Relaxed structures from a DFT study of HiPr-amd adsorbed on Al-terminated θ-CuAl2(001)

They can include metastable forms and reference structures, such as a clean host or a free molecule. Learned potentials proposed many of the starting structures, and made any amorphous part.

A slab (Al80C8Cu30H18N2), relaxed in rev-vdW-DF2 with the first 60 atoms held:
138
Lattice="13.5152 0 0 0 13.5152 0 0 0 25" pbc="T T F"
Al 2.275 0.068 6
Al 5.474 0.428 6
Al 13.447 2.275 6
Al 3.131 2.635 6
Al 7.681 2.771 6
Al 10.88 3.131 6
Al 5.338 4.978 6
Al 8.537 5.338 6
Al 13.087 5.474 6
Al 2.771 5.834 6
Al 10.744 7.681 6
Al 0.428 8.041 6
Al 4.978 8.177 6
Al 8.177 8.537 6
Al 2.635 10.384 6
Al 5.834 10.744 6
Al 10.384 10.88 6
Al 0.068 11.24 6
Al 8.041 13.087 6
Al 11.24 13.447 6
Cu 0 0 7.218
Cu 9.461 1.352 7.218
Cu 5.406 2.703 7.218
Cu 1.352 4.055 7.218
Cu 10.812 5.406 7.218
Cu 6.758 6.758 7.218
Cu 2.703 8.109 7.218
Cu 12.164 9.461 7.218
Cu 8.109 10.812 7.218
Cu 4.055 12.164 7.218
Al 3.987 0.924 8.435
Al 7.186 1.284 8.435
Al 11.736 1.419 8.435
Al 1.419 1.779 8.435
Al 9.393 3.627 8.435
Al 12.591 3.987 8.435
Al 3.627 4.122 8.435
Al 6.826 4.482 8.435
Al 1.284 6.33 8.435
Al 4.482 6.69 8.435
Al 9.033 6.826 8.435
Al 12.232 7.186 8.435
Al 6.69 9.033 8.435
Al 9.889 9.393 8.435
Al 0.924 9.529 8.435
Al 4.122 9.889 8.435
Al 12.096 11.736 8.435
Al 1.779 12.096 8.435
Al 6.33 12.232 8.435
Al 9.529 12.591 8.435
Cu 0 0 9.653
Cu 9.461 1.352 9.653
Cu 5.406 2.703 9.653
Cu 1.352 4.055 9.653
Cu 10.812 5.406 9.653
Cu 6.758 6.758 9.653
Cu 2.703 8.109 9.653
Cu 12.164 9.461 9.653
Cu 8.109 10.812 9.653
Cu 4.055 12.164 9.653
Al 2.286 0.086 10.817
Al 5.496 0.423 10.808
Al 13.417 2.284 10.802
Al 3.132 2.617 10.812
Al 7.719 2.822 10.837
Al 10.871 3.134 10.798
Al 5.329 4.987 10.804
Al 13.086 5.496 10.807
Al 2.792 5.829 10.816
Al 10.721 7.671 10.799
Al 0.418 8.024 10.807
Al 4.988 8.194 10.804
Al 8.203 8.513 10.792
Al 2.617 10.387 10.816
Al 5.831 10.728 10.808
Al 10.379 10.858 10.841
Al 0.074 11.225 10.815
Al 8.024 13.084 10.802
Al 11.225 13.394 10.78
Al 8.549 5.346 10.892
Cu 9.462 1.344 12.102
Cu 5.438 2.706 12.132
Cu 1.364 4.056 12.126
Cu 6.77 6.763 12.098
Cu 2.704 8.11 12.126
Cu 12.14 9.454 12.129
Cu 8.117 10.798 12.116
Cu 4.052 12.161 12.123
Cu 0.014 13.502 12.117
Cu 10.775 5.383 12.162
Al 11.77 1.412 13.026
Al 6.925 4.458 13.009
Al 9.818 9.196 13.04
Al 3.967 0.934 13.092
Al 7.18 1.184 13.05
Al 1.48 1.762 13.081
Al 12.614 3.935 13.054
Al 3.661 4.173 13.074
Al 1.228 6.349 13.087
Al 4.486 6.661 13.078
Al 12.256 7.172 13.069
Al 6.674 9.033 13.074
Al 0.912 9.549 13.089
Al 4.187 9.868 13.077
Al 12.042 11.752 13.088
Al 1.764 12.026 13.076
Al 6.334 12.229 13.1
Al 9.557 12.572 13.083
Al 8.993 6.717 13.322
Al 9.816 3.422 13.402
C 7.809 4.521 14.918
N 8.947 3.636 15.026
H 7.323 6.526 15.034
N 8.225 6.026 15.091
H 9.056 0.913 15.665
H 6.229 3.249 15.699
H 5.841 4.974 15.74
H 11.226 2.181 15.804
H 10.811 5.723 15.779
H 10.617 7.494 15.776
C 6.655 4.245 15.89
H 8.352 8.519 16.21
H 7.538 1.61 16.277
C 9.26 2.976 16.315
C 10.357 6.567 16.314
C 8.626 1.582 16.429
C 8.844 6.412 16.417
C 10.768 2.854 16.547
H 11.28 3.824 16.48
C 8.185 7.693 16.921
H 6.943 4.284 16.956
H 8.861 3.595 17.137
H 8.62 5.601 17.127
H 7.099 7.564 17.056
H 10.802 6.624 17.319
H 8.822 1.139 17.418
H 10.964 2.427 17.543
H 8.615 7.989 17.889

A slab (Al80C8Cu30H18N2), relaxed in rev-vdW-DF2 with the first 60 atoms held:
138
Lattice="13.5152 0 0 0 13.5152 0 0 0 25" pbc="T T F"
Al 2.275 0.068 6
Al 5.474 0.428 6
Al 13.447 2.275 6
Al 3.131 2.635 6
Al 7.681 2.771 6
Al 10.88 3.131 6
Al 5.338 4.978 6
Al 8.537 5.338 6
Al 13.087 5.474 6
Al 2.771 5.834 6
Al 10.744 7.681 6
Al 0.428 8.041 6
Al 4.978 8.177 6
Al 8.177 8.537 6
Al 2.635 10.384 6
Al 5.834 10.744 6
Al 10.384 10.88 6
Al 0.068 11.24 6
Al 8.041 13.087 6
Al 11.24 13.447 6
Cu 0 0 7.218
Cu 9.461 1.352 7.218
Cu 5.406 2.703 7.218
Cu 1.352 4.055 7.218
Cu 10.812 5.406 7.218
Cu 6.758 6.758 7.218
Cu 2.703 8.109 7.218
Cu 12.164 9.461 7.218
Cu 8.109 10.812 7.218
Cu 4.055 12.164 7.218
Al 3.987 0.924 8.435
Al 7.186 1.284 8.435
Al 11.736 1.419 8.435
Al 1.419 1.779 8.435
Al 9.393 3.627 8.435
Al 12.591 3.987 8.435
Al 3.627 4.122 8.435
Al 6.826 4.482 8.435
Al 1.284 6.33 8.435
Al 4.482 6.69 8.435
Al 9.033 6.826 8.435
Al 12.232 7.186 8.435
Al 6.69 9.033 8.435
Al 9.889 9.393 8.435
Al 0.924 9.529 8.435
Al 4.122 9.889 8.435
Al 12.096 11.736 8.435
Al 1.779 12.096 8.435
Al 6.33 12.232 8.435
Al 9.529 12.591 8.435
Cu 0 0 9.653
Cu 9.461 1.352 9.653
Cu 5.406 2.703 9.653
Cu 1.352 4.055 9.653
Cu 10.812 5.406 9.653
Cu 6.758 6.758 9.653
Cu 2.703 8.109 9.653
Cu 12.164 9.461 9.653
Cu 8.109 10.812 9.653
Cu 4.055 12.164 9.653
Al 2.832 5.808 10.736
Al 10.71 7.703 10.748
Al 5.483 0.412 10.82
Al 13.432 2.283 10.777
Al 3.126 2.567 10.779
Al 7.701 2.786 10.82
Al 10.913 3.15 10.792
Al 5.353 4.97 10.826
Al 8.537 5.321 10.819
Al 4.964 8.185 10.831
Al 8.178 8.541 10.825
Al 2.602 10.368 10.795
Al 5.807 10.72 10.816
Al 10.389 10.934 10.783
Al 0.088 11.232 10.79
Al 8.036 13.1 10.813
Al 2.259 0.036 10.862
Al 13.099 5.502 10.853
Al 0.403 8.025 10.903
Al 11.247 13.479 10.866
Cu 1.374 3.99 12.042
Cu 5.423 2.68 12.125
Cu 10.847 5.424 12.131
Cu 6.754 6.761 12.146
Cu 12.172 9.507 12.093
Cu 8.084 10.817 12.121
Cu 4.019 12.145 12.139
Cu 13.508 0.012 12.158
Cu 9.521 1.381 12.153
Cu 2.642 8.082 12.155
Al 3.642 4.119 13.039
Al 1.387 6.183 13.024
Al 1.679 11.82 13.045
Al 12.015 11.777 13.046
Al 3.92 0.935 13.089
Al 7.213 1.23 13.082
Al 1.436 1.778 13.107
Al 11.882 1.792 13.056
Al 9.387 3.659 13.098
Al 6.891 4.455 13.098
Al 4.449 6.619 13.082
Al 9.048 6.901 13.055
Al 6.577 9.069 13.082
Al 9.877 9.42 13.063
Al 4.073 9.871 13.121
Al 6.317 12.282 13.079
Al 9.535 12.587 13.109
Al 11.93 7.354 13.16
Al 12.772 4.358 13.351
Al 0.794 9.325 13.37
N 0.268 5.822 14.626
C 12.967 7.033 14.923
H 1.627 4.369 15.151
N 0.425 8.252 15.173
H 1.345 7.81 15.305
H 13.002 10.941 15.574
C 0.975 5.056 15.726
H 11.349 5.953 15.809
H 11.725 9.731 15.839
H 12.828 3.643 15.967
H 2.649 6.443 16.017
H 1.908 10.408 16.007
C 11.971 6.827 16.06
H 11.289 7.683 16.162
C 12.659 10.139 16.25
C 0.228 9.083 16.419
C 0.071 4.158 16.581
C 1.9 5.891 16.612
C 1.563 9.723 16.797
H 12.427 6.635 17.044
H 2.346 8.967 16.965
H 0.688 3.378 17.053
H 13.45 8.399 17.231
H 12.434 10.598 17.224
H 2.463 5.22 17.278
H 1.346 6.594 17.252
H 13.068 4.705 17.38
H 1.446 10.303 17.724

A slab (Al80C8Cu30H18N2), relaxed in rev-vdW-DF2 with the first 60 atoms held:
138
Lattice="13.5152 0 0 0 13.5152 0 0 0 25" pbc="T T F"
Al 2.275 0.068 6
Al 5.474 0.428 6
Al 13.447 2.275 6
Al 3.131 2.635 6
Al 7.681 2.771 6
Al 10.88 3.131 6
Al 5.338 4.978 6
Al 8.537 5.338 6
Al 13.087 5.474 6
Al 2.771 5.834 6
Al 10.744 7.681 6
Al 0.428 8.041 6
Al 4.978 8.177 6
Al 8.177 8.537 6
Al 2.635 10.384 6
Al 5.834 10.744 6
Al 10.384 10.88 6
Al 0.068 11.24 6
Al 8.041 13.087 6
Al 11.24 13.447 6
Cu 0 0 7.218
Cu 9.461 1.352 7.218
Cu 5.406 2.703 7.218
Cu 1.352 4.055 7.218
Cu 10.812 5.406 7.218
Cu 6.758 6.758 7.218
Cu 2.703 8.109 7.218
Cu 12.164 9.461 7.218
Cu 8.109 10.812 7.218
Cu 4.055 12.164 7.218
Al 3.987 0.924 8.435
Al 7.186 1.284 8.435
Al 11.736 1.419 8.435
Al 1.419 1.779 8.435
Al 9.393 3.627 8.435
Al 12.591 3.987 8.435
Al 3.627 4.122 8.435
Al 6.826 4.482 8.435
Al 1.284 6.33 8.435
Al 4.482 6.69 8.435
Al 9.033 6.826 8.435
Al 12.232 7.186 8.435
Al 6.69 9.033 8.435
Al 9.889 9.393 8.435
Al 0.924 9.529 8.435
Al 4.122 9.889 8.435
Al 12.096 11.736 8.435
Al 1.779 12.096 8.435
Al 6.33 12.232 8.435
Al 9.529 12.591 8.435
Cu 0 0 9.653
Cu 9.461 1.352 9.653
Cu 5.406 2.703 9.653
Cu 1.352 4.055 9.653
Cu 10.812 5.406 9.653
Cu 6.758 6.758 9.653
Cu 2.703 8.109 9.653
Cu 12.164 9.461 9.653
Cu 8.109 10.812 9.653
Cu 4.055 12.164 9.653
Al 5.528 0.403 10.726
Al 13.416 2.289 10.761
Al 7.685 2.8 10.812
Al 10.877 3.13 10.803
Al 5.301 4.971 10.789
Al 8.521 5.332 10.82
Al 13.101 5.546 10.776
Al 2.777 5.824 10.783
Al 10.734 7.702 10.82
Al 8.18 8.53 10.817
Al 2.617 10.393 10.793
Al 5.823 10.7 10.791
Al 10.406 10.904 10.815
Al 0.101 11.256 10.793
Al 8.045 13.081 10.822
Al 11.249 13.44 10.824
Al 2.292 0.092 10.887
Al 3.107 2.615 10.881
Al 0.447 8.076 10.864
Al 4.964 8.156 10.872
Cu 9.446 1.353 12.133
Cu 5.378 2.738 12.128
Cu 1.32 4.087 12.068
Cu 10.795 5.442 12.118
Cu 12.2 9.48 12.139
Cu 8.12 10.813 12.125
Cu 4.032 12.127 12.085
Cu 0.049 0.054 12.159
Cu 6.697 6.743 12.154
Cu 2.71 8.103 12.157
Al 4.176 0.844 13.006
Al 7.149 1.217 13.038
Al 12.54 3.967 12.989
Al 11.727 1.474 13.079
Al 9.356 3.651 13.095
Al 6.866 4.468 13.093
Al 1.276 6.326 13.107
Al 4.338 6.327 13.053
Al 9.006 6.885 13.085
Al 12.309 7.175 13.086
Al 6.646 9.054 13.097
Al 9.896 9.349 13.078
Al 1.025 9.806 13.053
Al 4.158 9.878 13.094
Al 12.116 11.761 13.089
Al 6.322 12.229 13.063
Al 9.618 12.567 13.086
Al 1.224 1.947 13.213
Al 1.842 12.324 13.344
Al 3.412 3.776 13.394
N 2.427 2.206 14.772
C 3.336 1.033 14.873
H 3.464 12.55 15.079
N 2.64 13.175 15.107
H 0.468 4.226 15.454
H 5.09 2.043 15.653
H 13.339 2.585 15.714
H 0.007 12.309 15.755
H 5.099 0.293 15.901
C 4.45 1.185 15.911
H 2.799 4.807 15.937
H 0.202 0.547 15.954
C 1.982 2.796 16.099
C 0.55 3.323 16.083
H 1.966 10.734 16.138
C 1.984 12.889 16.442
C 0.476 13.088 16.379
H 3.962 3.637 16.601
C 2.903 3.92 16.586
H 2.018 1.981 16.839
H 4.096 1.33 16.947
C 2.34 11.467 16.872
H 3.43 11.336 16.968
H 0.252 3.606 17.105
H 2.415 0.07 17.18
H 0.044 13.018 17.388
H 2.616 4.223 17.605
H 1.883 11.239 17.845

A slab (Al80C8Cu30H18N2), relaxed in rev-vdW-DF2 with the first 60 atoms held:
138
Lattice="13.5152 0 0 0 13.5152 0 0 0 25" pbc="T T F"
Al 2.275 0.068 6
Al 5.474 0.428 6
Al 13.447 2.275 6
Al 3.131 2.635 6
Al 7.681 2.771 6
Al 10.88 3.131 6
Al 5.338 4.978 6
Al 8.537 5.338 6
Al 13.087 5.474 6
Al 2.771 5.834 6
Al 10.744 7.681 6
Al 0.428 8.041 6
Al 4.978 8.177 6
Al 8.177 8.537 6
Al 2.635 10.384 6
Al 5.834 10.744 6
Al 10.384 10.88 6
Al 0.068 11.24 6
Al 8.041 13.087 6
Al 11.24 13.447 6
Cu 0 0 7.218
Cu 9.461 1.352 7.218
Cu 5.406 2.703 7.218
Cu 1.352 4.055 7.218
Cu 10.812 5.406 7.218
Cu 6.758 6.758 7.218
Cu 2.703 8.109 7.218
Cu 12.164 9.461 7.218
Cu 8.109 10.812 7.218
Cu 4.055 12.164 7.218
Al 3.987 0.924 8.435
Al 7.186 1.284 8.435
Al 11.736 1.419 8.435
Al 1.419 1.779 8.435
Al 9.393 3.627 8.435
Al 12.591 3.987 8.435
Al 3.627 4.122 8.435
Al 6.826 4.482 8.435
Al 1.284 6.33 8.435
Al 4.482 6.69 8.435
Al 9.033 6.826 8.435
Al 12.232 7.186 8.435
Al 6.69 9.033 8.435
Al 9.889 9.393 8.435
Al 0.924 9.529 8.435
Al 4.122 9.889 8.435
Al 12.096 11.736 8.435
Al 1.779 12.096 8.435
Al 6.33 12.232 8.435
Al 9.529 12.591 8.435
Cu 0 0 9.653
Cu 9.461 1.352 9.653
Cu 5.406 2.703 9.653
Cu 1.352 4.055 9.653
Cu 10.812 5.406 9.653
Cu 6.758 6.758 9.653
Cu 2.703 8.109 9.653
Cu 12.164 9.461 9.653
Cu 8.109 10.812 9.653
Cu 4.055 12.164 9.653
Al 5.491 0.425 10.778
Al 13.436 2.284 10.78
Al 7.689 2.798 10.806
Al 10.898 3.127 10.818
Al 5.313 4.978 10.788
Al 8.53 5.328 10.811
Al 13.1 5.487 10.808
Al 2.795 5.81 10.793
Al 10.726 7.685 10.818
Al 0.423 8.021 10.808
Al 4.975 8.172 10.843
Al 8.185 8.533 10.818
Al 2.618 10.385 10.809
Al 5.817 10.718 10.804
Al 10.386 10.886 10.814
Al 0.082 11.224 10.797
Al 8.021 13.092 10.819
Al 11.222 13.416 10.8
Al 2.286 0.132 10.861
Al 3.138 2.629 10.93
Cu 9.452 1.355 12.133
Cu 5.418 2.728 12.094
Cu 1.383 4.034 12.141
Cu 10.812 5.404 12.126
Cu 6.746 6.77 12.121
Cu 2.718 8.089 12.13
Cu 12.158 9.447 12.121
Cu 8.102 10.819 12.128
Cu 4.023 12.177 12.128
Cu 13.491 13.502 12.087
Al 11.739 1.47 13.05
Al 4.43 6.474 13.034
Al 1.729 12.029 13.05
Al 4.128 0.892 13.123
Al 7.162 1.244 13.067
Al 9.322 3.653 13.088
Al 12.588 3.969 13.084
Al 6.839 4.501 13.085
Al 1.25 6.33 13.061
Al 9.03 6.86 13.09
Al 12.287 7.161 13.085
Al 6.628 9.06 13.087
Al 9.867 9.344 13.085
Al 0.93 9.541 13.09
Al 4.147 9.884 13.097
Al 12.076 11.723 13.091
Al 6.321 12.265 13.075
Al 9.593 12.572 13.088
Al 1.158 1.817 13.214
Al 3.592 3.994 13.325
N 1.892 1.334 14.853
C 3.323 1.487 14.963
H 4.8 2.906 15.071
N 3.77 2.989 15.107
H 0.019 0.683 15.311
H 1.503 4.346 15.696
H 2.745 5.626 15.739
H 1.624 12.267 15.759
C 0.951 0.839 15.894
H 3.888 13.127 15.899
H 5.106 0.888 16.044
C 4.022 0.69 16.064
C 2.361 4.735 16.262
H 5.145 5.051 16.281
C 3.457 3.686 16.415
C 1.258 12.982 16.514
H 0.27 2.804 16.566
H 0.329 12.566 16.934
C 0.577 1.84 16.993
C 4.738 4.298 16.976
H 3.656 0.921 17.08
H 3.105 2.91 17.11
H 5.51 3.53 17.148
H 2.003 5.052 17.253
H 1.993 13.033 17.328
H 13.244 1.445 17.576
H 1.405 2.01 17.698
H 4.535 4.797 17.935
